Relaxed structures: RaSb2O6

Biaxial strain was applied to RaSb2O6 in the (0001) plane. Positive strain is tensile. Indices refer to the conventional cell of the ordered crystal (P-31m). The atoms and the rest of the lattice relaxed, so that the only stress is the imposed one.

RaSb2O6 (P-31m), relaxed in PBEsol (VASP):
{"group": "P-31m", "cell": {"a": 5.351, "c": 5.933}, "sites": [["O", "6k", 0, 0.3874, 0.3082], ["Ra", "1a", 0, 0, 0], ["Sb", "2d", "1/3", "2/3", 0.5]]}

RaSb2O6 (P-31m), -1.5% biaxial strain in the (0001) plane, relaxed in HSE06 (VASP):
{"group": "P-31m", "cell": {"a": 5.254, "c": 6.06}, "sites": [["O", "6k", 0, 0.3842, 0.3143], ["Ra", "1a", 0, 0, 0], ["Sb", "2d", "1/3", "2/3", 0.5]]}

RaSb2O6 (P-31m), -1.5% biaxial strain in the (0001) plane, relaxed in PBEsol (VASP):
{"group": "P-31m", "cell": {"a": 5.271, "c": 6.016}, "sites": [["O", "6k", 0, 0.3839, 0.3098], ["Ra", "1a", 0, 0, 0], ["Sb", "2d", "1/3", "2/3", 0.5]]}

RaSb2O6 (P-31m), -1.5% biaxial strain in the (0001) plane, relaxed in r2SCAN (VASP):
{"group": "P-31m", "cell": {"a": 5.258, "c": 6.075}, "sites": [["O", "6k", 0, 0.3845, 0.3137], ["Ra", "1a", 0, 0, 0], ["Sb", "2d", "1/3", "2/3", 0.5]]}

RaSb2O6 (P-31m), +1.5% biaxial strain in the (0001) plane, relaxed in HSE06 (VASP):
{"group": "P-31m", "cell": {"a": 5.414, "c": 5.904}, "sites": [["O", "6k", 0, 0.3912, 0.3116], ["Ra", "1a", 0, 0, 0], ["Sb", "2d", "1/3", "2/3", 0.5]]}

RaSb2O6 (P-31m), +1.5% biaxial strain in the (0001) plane, relaxed in PBEsol (VASP):
{"group": "P-31m", "cell": {"a": 5.432, "c": 5.847}, "sites": [["O", "6k", 0, 0.391, 0.3064], ["Ra", "1a", 0, 0, 0], ["Sb", "2d", "1/3", "2/3", 0.5]]}

RaSb2O6 (P-31m), +1.5% biaxial strain in the (0001) plane, relaxed in r2SCAN (VASP):
{"group": "P-31m", "cell": {"a": 5.418, "c": 5.91}, "sites": [["O", "6k", 0, 0.3918, 0.3103], ["Ra", "1a", 0, 0, 0], ["Sb", "2d", "1/3", "2/3", 0.5]]}

RaSb2O6 (P-31m), +3% biaxial strain in the (0001) plane, relaxed in HSE06 (VASP):
{"group": "P-31m", "cell": {"a": 5.495, "c": 5.826}, "sites": [["O", "6k", 0, 0.3939, 0.3101], ["Ra", "1a", 0, 0, 0], ["Sb", "2d", "1/3", "2/3", 0.5]]}

RaSb2O6 (P-31m), +3% biaxial strain in the (0001) plane, relaxed in PBEsol (VASP):
{"group": "P-31m", "cell": {"a": 5.512, "c": 5.765}, "sites": [["O", "6k", 0, 0.3936, 0.3047], ["Ra", "1a", 0, 0, 0], ["Sb", "2d", "1/3", "2/3", 0.5]]}

RaSb2O6 (P-31m), +3% biaxial strain in the (0001) plane, relaxed in r2SCAN (VASP):
{"group": "P-31m", "cell": {"a": 5.498, "c": 5.826}, "sites": [["O", "6k", 0, 0.3946, 0.3085], ["Ra", "1a", 0, 0, 0], ["Sb", "2d", "1/3", "2/3", 0.5]]}

RaSb2O6 (P-31m), +3% biaxial strain in the (0001) plane, other dimensions held, relaxed in HSE06 (VASP):
{"group": "P-31m", "cell": {"a": 5.495, "c": 5.98}, "sites": [["O", "6k", 0, 0.3931, 0.3144], ["Ra", "1a", 0, 0, 0], ["Sb", "2d", "1/3", "2/3", 0.5]]}

RaSb2O6 (P-31m), +3% biaxial strain in the (0001) plane, other dimensions held, relaxed in PBEsol (VASP):
{"group": "P-31m", "cell": {"a": 5.512, "c": 5.931}, "sites": [["O", "6k", 0, 0.3923, 0.3096], ["Ra", "1a", 0, 0, 0], ["Sb", "2d", "1/3", "2/3", 0.5]]}

RaSb2O6 (P-31m), +3% biaxial strain in the (0001) plane, other dimensions held, relaxed in r2SCAN (VASP):
{"group": "P-31m", "cell": {"a": 5.498, "c": 5.991}, "sites": [["O", "6k", 0, 0.3934, 0.3132], ["Ra", "1a", 0, 0, 0], ["Sb", "2d", "1/3", "2/3", 0.5]]}
